Relaxed point defects in BeMgSn2As4 (I-4)

Each is one defect in a periodic cell, named by the atoms that it adds and removes. Nearby atoms may have rearranged, and its site needn't be the most stable one. Unless it was free, the lattice is the bulk crystal's, which may come from another functional.

Mg in place of one As atom (As23Be6Mg7Sn12, charge +2, atomic moments summing to 0.6 μB), loosely relaxed in r2SCAN:
48
Lattice="2.9045 -8.7134 -5.8831 2.9045 8.7134 -5.8831 8.7134 -2.9045 5.8831" pbc="T T T"
Mg 5.919 -2.907 -8.76
Sn 8.674 -0.041 -8.757
As 4.24 -1.59 -7.281
As 10.082 -1.614 -7.251
As 4.181 4.16 -7.305
As 7.542 -4.305 -7.247
As 7.397 1.642 -7.246
Sn 5.801 -5.804 -5.963
Be 2.923 -8.657 -5.864
Be 2.931 -2.882 -5.923
Be 8.751 -2.899 -5.875
Sn 5.79 0.017 -5.91
Sn 5.711 5.722 -5.875
As 7.396 -7.435 -4.561
As 4.215 -4.22 -4.58
As 10.024 1.672 -4.55
As 10.061 -4.198 -4.545
As 7.422 -1.544 -4.532
As 13.237 -1.538 -4.535
As 4.226 1.629 -4.549
As 7.452 4.252 -4.536
As 4.194 7.409 -4.529
Mg 2.937 -5.784 -2.968
Mg 8.747 -5.8 -3.004
Sn 5.831 -2.929 -2.997
Sn 11.639 -2.845 -2.955
Mg 2.892 0.068 -3.008
Mg 8.733 0.081 -3.044
Sn 5.987 2.737 -2.952
As 4.377 -1.388 -1.452
As 10.279 -7.056 -1.372
As 7.126 -4.545 -1.435
As 10.253 -1.217 -1.375
As 1.302 1.29 -1.404
As 10.378 4.614 -1.426
Mg 6.721 1.169 -0.478
Sn 8.733 -2.952 -0.105
Sn 8.713 -8.679 0.005
Be 5.813 -5.764 -0.024
Be 11.614 0.024 -0.001
Sn 8.889 3.015 -0.004
Be 5.188 -0.678 0.458
As 7.2 -1.185 1.194
As 10.362 -4.457 1.31
As 10.411 1.355 1.394
Sn 8.763 -5.763 2.906
Mg 5.851 -2.831 2.879
Sn 8.748 0.091 2.97

Mg in place of one As atom (As23Be6Mg7Sn12, charge -2, atomic moments summing to 0.5 μB), loosely relaxed in r2SCAN:
48
Lattice="2.9045 -8.7134 -5.8831 2.9045 8.7134 -5.8831 8.7134 -2.9045 5.8831" pbc="T T T"
Mg 5.903 -3.029 -8.776
Sn 8.604 -0.087 -8.817
Mg 5.755 2.962 -8.799
As 7.598 -4.482 -7.342
As 4.174 -1.671 -7.325
As 10.056 -1.643 -7.312
As 7.363 1.604 -7.275
As 4.096 4.139 -7.239
Be 8.779 -3.001 -5.984
Sn 5.761 -0.075 -5.963
Sn 5.821 -5.841 -5.802
Be 2.932 -2.879 -5.805
Be 14.463 -2.909 -5.816
Sn 11.49 0.023 -5.833
As 7.321 4.51 -4.915
As 7.533 -1.609 -4.701
As 4.084 1.489 -4.656
As 10.094 -4.287 -4.592
As 13.164 -1.538 -4.508
As 9.82 1.63 -4.467
As 4.109 7.334 -4.527
As 7.501 -7.467 -4.373
As 4.248 -4.125 -4.411
Sn 6.102 2.738 -3.489
Sn 11.584 2.865 -2.954
Mg 8.63 5.597 -2.951
Mg 8.864 -5.807 -2.904
Sn 11.527 -2.862 -2.942
Sn 5.995 -2.784 -2.936
Mg 8.124 0.201 -2.827
Mg 3.215 -0.137 -2.719
As 5.645 -0.451 -1.696
As 10.057 -1.204 -1.462
As 7.226 -4.523 -1.383
As 10.341 -7.151 -1.256
As 1.398 1.156 -1.276
As 10.296 4.473 -1.327
Mg 6.124 2.05 -0.734
Sn 2.814 -2.589 -0.506
Be 5.787 -5.71 -0.07
Be 11.501 -0.097 -0.078
Sn 8.785 2.698 -0.085
Sn 8.776 -2.932 0.066
Be 5.708 -0.381 0.461
As 10.392 1.22 1.432
As 10.42 -4.476 1.476
As 7.199 -1.483 1.609
Sn 8.812 -0.068 3.077

Mg in place of one As atom (As23Be6Mg7Sn12, charge -4, atomic moments summing to 0.5 μB), loosely relaxed in r2SCAN:
48
Lattice="2.9045 -8.7134 -5.8831 2.9045 8.7134 -5.8831 8.7134 -2.9045 5.8831" pbc="T T T"
Sn 8.63 -0.063 -8.856
Mg 5.738 2.98 -8.783
Mg 5.901 -3.063 -8.744
As 7.617 -4.507 -7.378
As 4.178 -1.644 -7.341
As 10.04 -1.637 -7.305
As 7.38 1.608 -7.294
As 4.077 4.145 -7.214
Be 8.782 -3.034 -6.031
Sn 5.754 -0.036 -5.915
Sn 11.5 0.038 -5.853
Be 14.475 -2.913 -5.824
Be 2.915 -2.82 -5.84
Sn 5.871 -5.801 -5.586
As 7.333 4.504 -4.927
As 7.542 -1.668 -4.741
As 10.071 -4.29 -4.614
As 3.991 1.531 -4.628
As 13.169 -1.536 -4.51
As 9.813 1.646 -4.481
As 4.08 7.319 -4.501
As 7.693 -7.645 -4.366
As 4.074 -3.991 -4.353
Sn 6.075 2.74 -3.492
Sn 5.966 -2.806 -2.982
Sn 11.502 -2.848 -2.958
Sn 11.595 2.871 -2.961
Mg 8.857 -5.84 -2.94
Mg 8.088 0.196 -2.891
Mg 8.613 5.609 -2.948
Mg 3.2 -0.116 -2.68
As 5.669 -0.482 -1.74
As 10.023 -1.173 -1.497
As 7.237 -4.526 -1.427
As 10.359 -7.12 -1.267
As 10.298 4.482 -1.336
As 1.432 1.181 -1.202
Mg 6.073 2.037 -0.703
Sn 2.809 -2.575 -0.483
Be 5.804 -5.692 -0.108
Be 11.453 -0.091 -0.086
Sn 8.77 2.691 -0.092
Sn 8.796 -2.933 0.087
Be 5.832 -0.451 0.401
As 10.383 1.202 1.445
As 10.466 -4.493 1.486
As 7.228 -1.503 1.631
Sn 8.84 -0.093 3.118

Be in place of one As atom (As23Be7Mg6Sn12, charge +1), loosely relaxed in r2SCAN:
48
Lattice="2.9045 -8.7134 -5.8831 2.9045 8.7134 -5.8831 8.7134 -2.9045 5.8831" pbc="T T T"
Mg 5.975 -2.954 -8.812
As 4.246 -1.671 -7.316
As 10.101 -1.633 -7.292
As 7.421 1.612 -7.268
As 4.212 4.153 -7.298
Sn 5.722 -5.902 -6.036
Be 8.744 -2.875 -5.903
Sn 5.77 -0.025 -5.937
Sn 11.6 -0.01 -5.856
Sn 5.801 5.716 -5.905
Be 8.876 -5.566 -5.684
As 7.512 -7.36 -4.715
As 4.223 -4.265 -4.617
As 10.133 -4.118 -4.555
As 7.433 -1.555 -4.553
As 4.182 1.586 -4.625
As 7.435 4.19 -4.55
As 13.241 -1.59 -4.53
As 9.983 1.594 -4.512
As 4.293 7.409 -4.539
Mg 2.905 -0.003 -3.061
Sn 6.187 2.364 -3.087
Mg 2.941 -5.812 -2.973
Sn 5.844 -2.961 -3.034
Sn 5.871 -8.707 -2.918
Mg 8.807 -5.77 -2.941
Sn 11.658 -2.803 -2.861
Mg 8.483 0.188 -2.91
As 4.431 -1.393 -1.491
As 1.244 1.171 -1.455
As 10.298 -7.159 -1.398
As 7.132 -4.566 -1.439
As 10.178 -1.208 -1.391
As 4.771 4.144 -1.427
As 10.294 4.463 -1.336
Sn 8.631 2.718 -0.165
Be 11.617 -5.841 -0.06
Sn 8.719 -2.968 -0.072
Be 5.829 -5.794 -0.017
Be 11.584 0.022 -0.017
Be 11.596 5.756 0.012
Be 5.552 -0.412 0.145
As 10.328 -4.534 1.298
As 7.142 -1.375 1.306
As 10.369 1.36 1.37
Sn 8.721 -5.805 2.93
Mg 5.86 -2.979 2.913
Sn 8.738 -0.006 2.881

Be in place of one As atom (As23Be7Mg6Sn12, charge +3), loosely relaxed in r2SCAN:
48
Lattice="2.9045 -8.7134 -5.8831 2.9045 8.7134 -5.8831 8.7134 -2.9045 5.8831" pbc="T T T"
Mg 5.854 -2.894 -8.914
Sn 8.756 -0.001 -8.77
Mg 5.82 2.855 -8.837
As 10.105 -1.63 -7.283
As 4.245 4.145 -7.272
As 7.464 -4.382 -7.217
As 4.29 -1.684 -7.24
As 7.435 1.625 -7.247
Sn 5.589 -5.937 -6
Be 2.922 -2.957 -5.915
Be 8.745 -2.839 -5.894
Sn 5.859 -0.02 -5.901
Be 2.952 2.905 -5.875
Sn 5.815 5.747 -5.925
Be 2.898 8.653 -5.863
Sn 11.623 -0.031 -5.849
Be 8.48 -5.448 -5.503
As 7.445 -7.36 -4.707
As 10.149 -4.249 -4.695
As 4.193 -4.271 -4.556
As 7.554 4.284 -4.574
As 7.458 -1.574 -4.492
As 13.232 -1.643 -4.531
As 4.326 1.597 -4.48
As 10.035 1.594 -4.511
As 4.31 7.415 -4.545
Sn 5.855 -2.993 -3.001
Mg 2.933 -0.016 -3.031
Sn 6.063 2.865 -2.985
Mg 8.843 -5.827 -2.901
Sn 11.694 -2.917 -2.882
Mg 8.781 0.012 -2.937
As 4.462 -1.395 -1.491
As 1.217 1.142 -1.5
As 10.331 -7.181 -1.364
As 7.167 -4.585 -1.429
As 10.361 4.487 -1.412
As 10.311 -1.309 -1.321
Sn 8.688 2.748 -0.367
Be 5.869 -5.825 -0.013
Sn 8.729 -2.991 -0.045
Be 5.548 -0.379 0.14
As 10.375 -4.523 1.299
As 7.155 -1.34 1.262
As 10.299 1.318 1.274
Sn 8.791 -5.818 2.911
Mg 5.919 -2.876 2.924
Sn 8.714 -0.01 2.871

Be in place of one As atom (As23Be7Mg6Sn12, charge -1), loosely relaxed in r2SCAN:
48
Lattice="2.9045 -8.7134 -5.8831 2.9045 8.7134 -5.8831 8.7134 -2.9045 5.8831" pbc="T T T"
Be 5.82 0.017 -11.732
Mg 5.892 -2.943 -8.795
As 7.555 -4.319 -7.277
As 4.222 -1.619 -7.274
As 7.413 1.602 -7.254
As 4.201 4.189 -7.264
As 10.039 -1.614 -7.237
Sn 5.882 -5.849 -5.94
Be 2.917 -2.934 -5.898
Be 8.72 -2.885 -5.857
Sn 5.776 0.002 -5.904
Sn 11.566 0.011 -5.829
As 7.556 -7.442 -4.642
As 4.246 -4.272 -4.568
As 4.181 1.619 -4.572
As 7.418 4.278 -4.59
As 10.049 -4.182 -4.52
As 13.222 -1.554 -4.494
As 7.412 -1.529 -4.484
As 4.223 7.41 -4.505
As 9.903 1.577 -4.423
Sn 5.882 -8.687 -2.968
Mg 8.75 -5.809 -3
Sn 5.811 -2.933 -2.961
Mg 2.928 0.013 -2.978
Sn 6.023 2.723 -3.049
Mg 2.927 -5.793 -2.931
Sn 11.583 -2.851 -2.918
Sn 11.591 2.921 -2.925
Mg 8.717 5.758 -2.899
Mg 8.364 0.153 -2.715
As 10.274 -7.123 -1.364
As 7.153 -4.556 -1.398
As 4.512 -1.296 -1.405
As 10.195 -1.219 -1.365
As 1.33 1.27 -1.372
As 10.327 4.532 -1.31
Be 6.791 1.604 -1.047
Sn 2.888 -2.884 -0.052
Be 5.944 -0.126 -0.095
Sn 8.659 2.858 -0.088
Be 5.813 -5.79 0
Sn 8.724 -2.937 -0.002
Be 11.571 0.04 0.014
As 10.339 -4.524 1.358
As 7.11 -1.398 1.393
As 10.324 1.369 1.381
Sn 8.725 -0.01 2.929

Be in place of one As atom (As23Be7Mg6Sn12, charge -3), loosely relaxed in r2SCAN:
48
Lattice="2.9045 -8.7134 -5.8831 2.9045 8.7134 -5.8831 8.7134 -2.9045 5.8831" pbc="T T T"
Mg 5.798 -2.692 -8.906
Mg 5.853 2.912 -8.734
As 7.389 -4 -7.397
As 4.149 -1.583 -7.227
As 9.983 -1.584 -7.189
As 4.21 4.215 -7.193
As 7.323 1.557 -7.125
Sn 6.039 -5.852 -6.12
Be 2.958 -8.659 -5.801
Be 8.677 -2.885 -5.832
Sn 5.701 0.018 -5.789
Sn 11.538 -0.022 -5.786
Be 8.632 2.889 -5.8
As 4.291 -4.426 -4.632
As 7.39 -1.554 -4.452
As 4.121 1.675 -4.461
As 7.401 4.303 -4.492
As 9.967 -4.199 -4.444
As 13.229 -1.54 -4.433
As 4.384 7.62 -4.435
As 9.855 1.519 -4.339
Mg 8.624 -6.023 -3.096
Sn 5.811 -3.06 -3.012
Mg 2.91 -0.044 -2.979
Sn 6.132 -8.35 -2.891
Sn 11.534 -2.837 -2.91
Sn 5.88 2.912 -2.885
Sn 11.545 2.899 -2.864
Mg 8.703 5.82 -2.827
Mg 8.234 0.073 -2.55
As 4.532 -1.403 -1.478
As 10.231 -7.189 -1.399
As 7.126 -4.686 -1.397
As 1.321 1.242 -1.4
As 10.188 -1.248 -1.322
Be 6.778 1.564 -1.151
As 10.325 4.564 -1.246
Be 6.172 -0.373 -0.361
Sn 8.548 2.87 -0.106
Be 11.629 -5.954 -0.038
Sn 8.769 -3.07 -0.019
Sn 2.893 -2.83 0.046
Be 11.547 0.05 0.06
As 5.314 1.509 0.499
As 7.16 -1.498 1.333
As 10.362 -4.658 1.38
As 10.288 1.438 1.375
Sn 8.736 -0.038 2.882

Be in place of one As atom (As23Be7Mg6Sn12, charge +2, atomic moments summing to 0.6 μB), loosely relaxed in r2SCAN:
48
Lattice="2.9045 -8.7134 -5.8831 2.9045 8.7134 -5.8831 8.7134 -2.9045 5.8831" pbc="T T T"
Mg 5.934 -2.917 -8.847
As 7.581 -4.488 -7.297
As 4.264 -1.676 -7.286
As 10.107 -1.627 -7.292
As 4.234 4.155 -7.283
As 7.423 1.627 -7.248
Sn 5.649 -5.895 -6.028
Be 8.741 -2.861 -5.917
Sn 5.815 -0.03 -5.922
Be 2.941 2.894 -5.891
Sn 5.82 5.719 -5.9
Be 2.908 8.667 -5.856
Sn 11.609 -0.02 -5.847
Be 8.561 -5.456 -5.543
As 7.459 -7.347 -4.702
As 10.157 -4.213 -4.656
As 4.206 -4.254 -4.581
As 7.459 -1.561 -4.518
As 13.232 -1.619 -4.528
As 4.265 1.58 -4.549
As 10.012 1.599 -4.507
As 7.489 4.22 -4.545
As 4.311 7.412 -4.539
Mg 2.93 -5.833 -2.964
Sn 5.857 -2.97 -3.011
Mg 2.927 -0.012 -3.042
Sn 6.195 2.529 -2.993
Sn 5.85 -8.702 -2.89
Mg 8.836 -5.806 -2.906
Sn 11.663 -2.858 -2.871
Mg 8.582 0.159 -2.895
As 4.446 -1.396 -1.48
As 1.238 1.159 -1.473
As 10.321 -7.174 -1.37
As 7.157 -4.572 -1.435
As 10.231 -1.241 -1.366
As 10.363 4.504 -1.394
Sn 8.767 2.751 -0.233
Sn 8.721 -2.968 -0.061
Be 5.854 -5.801 -0.01
Be 11.63 -5.841 -0.044
Be 5.549 -0.377 0.144
As 10.353 -4.517 1.293
As 7.147 -1.345 1.284
As 10.383 1.307 1.35
Sn 8.774 -5.811 2.914
Mg 5.884 -2.928 2.908
Sn 8.727 -0.011 2.884

Be in place of one As atom (As23Be7Mg6Sn12, charge -2, atomic moments summing to 0.5 μB), loosely relaxed in r2SCAN:
48
Lattice="2.9045 -8.7134 -5.8831 2.9045 8.7134 -5.8831 8.7134 -2.9045 5.8831" pbc="T T T"
Mg 5.803 -2.727 -8.875
Mg 5.854 2.912 -8.765
As 7.409 -4.038 -7.362
As 4.164 -1.561 -7.235
As 10.017 -1.575 -7.234
As 7.375 1.577 -7.181
As 4.206 4.179 -7.212
Sn 5.974 -5.829 -6.091
Sn 5.798 5.817 -5.86
Be 2.943 -8.675 -5.838
Be 8.68 -2.826 -5.848
Sn 5.734 0.029 -5.818
Sn 11.551 -0.001 -5.803
Be 8.671 2.879 -5.815
As 4.271 -4.38 -4.624
As 10.024 -4.124 -4.502
As 13.241 -1.536 -4.47
As 4.152 1.663 -4.472
As 7.409 4.257 -4.494
As 4.339 7.543 -4.493
As 7.398 -1.52 -4.434
As 9.861 1.517 -4.348
Mg 8.738 -5.877 -3.096
Sn 6.054 -8.475 -2.985
Sn 5.821 -3.045 -3.011
Mg 2.915 -0.043 -2.988
Sn 11.559 -2.799 -2.907
Sn 5.898 2.87 -2.864
Sn 11.565 2.882 -2.883
Mg 8.718 5.784 -2.851
Mg 8.234 0.105 -2.529
As 4.504 -1.426 -1.473
As 10.249 -7.16 -1.403
As 7.14 -4.671 -1.406
As 1.327 1.251 -1.41
As 10.185 -1.228 -1.316
As 10.323 4.525 -1.27
Be 6.725 1.579 -1.002
Be 6.071 -0.366 -0.289
Sn 8.586 2.867 -0.084
Be 11.632 -5.914 -0.041
Sn 8.764 -3.049 -0.025
Be 11.557 0.043 0.064
As 5.091 1.389 0.724
As 10.352 -4.634 1.37
As 7.156 -1.489 1.351
As 10.308 1.428 1.383
Sn 8.736 -0.025 2.886

Be in place of one Sn atom (As24Be7Mg6Sn11, charge -2), loosely relaxed in r2SCAN:
48
Lattice="2.9045 -8.7134 -5.8831 2.9045 8.7134 -5.8831 8.7134 -2.9045 5.8831" pbc="T T T"
Mg 5.857 -2.943 -8.77
As 7.56 -4.356 -7.454
As 10.039 -1.624 -7.277
As 4.254 -1.582 -7.224
As 7.404 1.619 -7.219
As 4.24 4.179 -7.211
Sn 5.899 -5.765 -5.993
Be 8.642 -2.952 -5.971
Be 2.922 -2.9 -5.878
Sn 11.601 0 -5.889
Be 2.904 8.703 -5.877
Sn 5.758 0.093 -5.778
Be 2.96 2.857 -5.776
Be 8.656 2.956 -5.781
Sn 5.871 5.722 -5.787
As 7.425 -7.397 -4.555
As 4.239 -4.25 -4.556
As 9.986 -4.225 -4.559
As 7.43 -1.582 -4.55
As 13.226 -1.58 -4.514
As 10.007 1.583 -4.492
As 4.199 7.371 -4.523
As 4.356 1.758 -4.317
As 7.256 4.037 -4.328
Mg 8.696 -5.806 -2.954
Mg 2.965 0.06 -2.973
Mg 8.673 5.733 -3.011
Sn 5.802 -8.701 -2.95
Mg 2.926 -5.801 -2.933
Sn 5.819 -2.899 -2.948
Sn 11.601 -2.921 -2.944
Mg 8.648 0.024 -2.885
Be 5.808 2.901 -2.928
Sn 11.64 2.896 -2.907
As 6.953 1.438 -1.565
As 10.301 -7.104 -1.375
As 4.474 -1.324 -1.351
As 1.328 1.284 -1.365
As 10.28 4.511 -1.363
As 7.108 -4.535 -1.341
As 10.317 -1.278 -1.342
Be 5.856 0.049 -0.085
Sn 8.618 2.839 -0.097
Sn 8.718 -2.91 -0.003
As 7.08 -1.323 1.336
As 10.342 -4.483 1.379
As 10.298 1.346 1.35
Sn 8.715 -0.019 2.927

Be in place of one Sn atom (As24Be7Mg6Sn11, charge -1, atomic moments summing to 0.5 μB), loosely relaxed in r2SCAN:
48
Lattice="2.9045 -8.7134 -5.8831 2.9045 8.7134 -5.8831 8.7134 -2.9045 5.8831" pbc="T T T"
Be 5.807 -0.017 -11.75
Mg 5.889 -2.979 -8.782
Sn 8.702 -0.005 -8.815
As 7.64 -4.453 -7.37
As 10.048 -1.628 -7.265
As 4.272 -1.6 -7.225
As 7.407 1.617 -7.223
As 4.238 4.186 -7.219
Sn 5.86 -5.812 -5.95
Be 2.919 -2.902 -5.887
Be 8.684 -2.947 -5.947
Sn 11.599 -0.002 -5.872
Sn 5.768 0.086 -5.8
Be 2.949 2.865 -5.803
Be 8.661 2.956 -5.803
Sn 5.865 5.734 -5.807
As 4.231 -4.242 -4.556
As 7.413 -7.407 -4.531
As 9.999 -4.225 -4.522
As 7.426 -1.574 -4.534
As 13.235 -1.576 -4.511
As 10.001 1.6 -4.491
As 4.204 7.357 -4.511
As 4.337 1.736 -4.358
As 7.273 4.064 -4.367
Be 5.806 2.908 -3.084
Mg 2.96 0.054 -2.986
Mg 8.671 5.743 -3.016
Mg 2.926 -5.799 -2.93
Mg 8.694 -5.814 -2.941
Sn 5.815 -2.903 -2.947
Sn 11.619 -2.907 -2.939
Mg 8.633 0.06 -2.903
As 6.882 1.543 -1.496
As 10.294 -7.109 -1.368
As 4.469 -1.318 -1.364
As 1.321 1.266 -1.375
As 10.291 4.527 -1.372
As 7.106 -4.533 -1.348
As 10.293 -1.269 -1.342
Be 5.827 0.042 -0.076
Sn 8.664 2.888 -0.055
Sn 8.707 -2.914 -0.003
As 7.073 -1.315 1.325
As 10.342 -4.481 1.367
As 10.304 1.324 1.362
Sn 8.698 -0.025 2.934
Sn 8.741 -5.811 2.968

Sn in place of one Be atom (As24Be5Mg6Sn13, charge +2), loosely relaxed in r2SCAN:
48
Lattice="2.9045 -8.7134 -5.8831 2.9045 8.7134 -5.8831 8.7134 -2.9045 5.8831" pbc="T T T"
Mg 5.727 -2.975 -8.751
As 7.438 -4.163 -7.253
As 4.224 -1.602 -7.224
As 10.057 -1.617 -7.229
As 7.417 1.61 -7.214
As 4.207 4.173 -7.232
Be 2.913 -2.893 -5.876
Be 8.715 -2.873 -5.867
Sn 5.818 0.003 -5.875
Sn 5.89 -5.721 -5.827
As 7.445 -7.388 -4.523
As 4.202 -4.202 -4.521
As 9.999 -4.214 -4.537
As 7.423 -1.578 -4.521
As 4.198 1.588 -4.541
As 9.979 1.571 -4.529
As 7.434 4.185 -4.518
As 13.104 -1.41 -4.342
As 4.352 7.219 -4.345
Mg 2.983 -0.079 -3.017
Sn 5.883 -8.656 -2.877
Mg 8.72 -5.792 -2.936
Mg 3.003 -5.736 -2.861
Sn 5.835 -2.903 -2.938
Sn 11.553 -2.948 -2.878
Mg 8.704 -0.012 -2.938
Sn 5.794 2.896 -2.947
As 10.118 4.359 -1.559
As 1.519 1.459 -1.537
As 10.317 -7.082 -1.365
As 7.125 -4.531 -1.366
As 4.494 -1.311 -1.36
As 7.083 1.254 -1.39
As 10.268 -1.293 -1.349
Sn 8.671 -8.65 -0.044
Be 5.827 -5.804 0.012
Sn 2.967 -2.985 -0.04
Sn 8.693 -2.915 -0.012
Sn 0.009 -0.004 -0.01
Be 5.79 -0.009 -0.004
Be 11.599 -0.026 0.003
Sn 8.623 2.836 0.011
As 10.314 -4.496 1.338
As 7.099 -1.312 1.33
As 10.324 1.338 1.322
Sn 8.762 -5.891 2.872
Mg 5.734 -2.827 2.854
Sn 8.668 0.061 2.874

Sn in place of one Be atom (As24Be5Mg6Sn13, charge +1, atomic moments summing to 0.6 μB), relaxed in r2SCAN:
48
Lattice="2.9045 -8.7134 -5.8831 2.9045 8.7134 -5.8831 8.7134 -2.9045 5.8831" pbc="T T T"
Mg 5.722 -2.981 -8.751
As 7.453 -4.141 -7.262
As 4.219 -1.6 -7.224
As 10.081 -1.624 -7.205
As 7.423 1.606 -7.243
As 4.208 4.168 -7.237
Be 2.916 -2.889 -5.875
Be 8.73 -2.866 -5.865
Sn 5.826 0.014 -5.881
Sn 5.885 5.703 -5.904
Sn 5.905 -5.715 -5.841
As 7.437 -7.409 -4.518
As 4.197 -4.206 -4.521
As 9.988 -4.214 -4.532
As 7.425 -1.585 -4.523
As 4.193 1.598 -4.544
As 9.949 1.597 -4.519
As 7.463 4.151 -4.518
As 13.063 -1.412 -4.35
As 4.379 7.166 -4.332
Mg 2.99 -0.076 -3.022
Sn 5.887 -8.701 -2.872
Mg 2.976 -5.755 -2.879
Mg 8.715 -5.805 -2.941
Sn 5.825 -2.902 -2.935
Sn 11.542 -2.935 -2.873
Mg 8.694 -0.006 -2.936
Sn 5.798 2.901 -2.947
As 1.547 1.491 -1.574
As 10.12 4.373 -1.57
As 10.32 -7.072 -1.368
As 7.128 -4.529 -1.368
As 4.491 -1.311 -1.356
As 7.069 1.251 -1.386
As 10.256 -1.289 -1.342
Sn 8.663 -8.627 -0.016
Be 5.828 -5.811 -0.007
Sn 8.686 -2.908 0.006
Sn 0.046 0.006 0.005
Be 5.787 -0.009 -0.002
Be 11.598 -0.017 0
Sn 8.63 2.858 -0.01
As 10.313 -4.505 1.342
As 7.084 -1.302 1.347
As 10.32 1.341 1.309
Sn 8.748 -5.888 2.885
Mg 5.725 -2.837 2.857
Sn 8.676 0.073 2.874

Sn in place of one Mg atom (As48Be12Mg11Sn25, charge +2), relaxed in r2SCAN:
96
Lattice="-8.7134 -8.7134 -5.8831 8.7134 -8.7134 -5.8831 5.809 -5.809 11.7663" pbc="T T T"
Sn 0.001 -14.519 -8.821
As 1.605 -15.873 -7.238
As -1.618 -13.177 -7.242
As 4.251 -13.235 -7.234
Be 2.909 -14.47 -5.875
Sn 0.049 -11.578 -5.851
Sn 5.834 -11.623 -5.856
Be -8.673 -8.72 -5.881
As 1.622 -19.013 -4.519
As 4.172 -15.848 -4.536
As -4.179 -13.205 -4.529
As 1.613 -13.2 -4.504
As 7.42 -13.234 -4.499
As -1.622 -10.041 -4.512
As 4.208 -10.017 -4.526
As -4.159 -7.4 -4.517
As 1.604 -7.392 -4.519
As 7.364 -7.416 -4.518
Sn -5.782 -8.76 -3.004
Mg 2.889 -17.41 -2.947
Sn -0.01 -14.516 -2.928
Sn 5.782 -14.541 -2.935
Mg -2.918 -11.619 -2.936
Mg 2.912 -11.601 -2.937
Mg 8.716 -11.646 -2.941
Sn 0.003 -8.714 -2.935
Sn 5.759 -8.743 -2.87
Mg -2.884 -5.799 -2.94
Mg 2.875 -5.816 -2.937
As 4.48 -18.714 -1.376
As 7.12 -16.155 -1.35
As 1.311 -16.135 -1.364
As -1.339 -12.904 -1.361
As 4.478 -12.909 -1.367
As 7.123 -10.367 -1.361
As -4.504 -10.317 -1.352
As 1.312 -10.339 -1.365
As -1.327 -7.103 -1.366
As 4.449 -7.098 -1.351
As 1.301 -4.525 -1.363
Sn 2.856 -20.275 -0.034
Be 5.753 -17.419 -0.001
Sn 2.878 -14.503 -0.012
Sn 8.702 -14.517 -0.012
Be -0.01 -11.62 0
Be 5.79 -11.633 0.013
Be 11.609 -11.627 -0.003
Sn 8.656 -8.76 0.039
Sn -2.901 -8.709 0.001
Sn 2.878 -8.732 0.018
Be 5.793 -5.861 0.005
Be -0.006 -5.821 0.004
Sn 2.902 -2.936 -0.015
As 7.151 -18.717 1.361
As -1.294 -16.1 1.369
As 4.516 -16.075 1.356
As 10.307 -16.118 1.353
As 1.274 -12.933 1.375
As 7.102 -12.937 1.367
As -1.292 -10.298 1.366
As 4.511 -10.302 1.37
As 1.283 -7.128 1.376
As 7.093 -7.128 1.379
As 1.282 -1.35 1.359
Sn 2.871 -17.381 2.875
Mg 0.007 -14.536 2.94
Mg 5.797 -14.497 2.941
Mg 11.615 -14.534 2.936
Sn -2.912 -11.622 2.929
Sn 2.898 -11.621 2.942
Sn 8.705 -11.612 2.944
Mg -0.013 -8.712 2.944
Mg 5.793 -8.723 2.95
Sn 2.916 -5.823 2.938
Sn 8.755 -17.393 3.01
As 1.589 -15.83 4.532
As 7.389 -15.773 4.522
As -1.587 -13.238 4.512
As 4.221 -13.223 4.523
As 10.041 -13.236 4.516
As 1.572 -9.996 4.525
As 7.384 -10.002 4.52
As 4.222 -7.432 4.525
As 1.589 -4.204 4.511
Sn 0.037 -11.672 5.85
Be 2.923 -14.532 5.873
Be 8.718 -14.499 5.894
Sn 5.801 -11.61 5.887
Be 2.904 -8.718 5.889
Be 8.691 -8.7 5.875
Sn 5.799 -5.812 5.884
As 4.195 -10.019 7.259
As 9.96 -10.029 7.253
As 4.182 -4.228 7.252
Sn 5.808 -8.697 8.833
As 4.479 -7.083 10.425
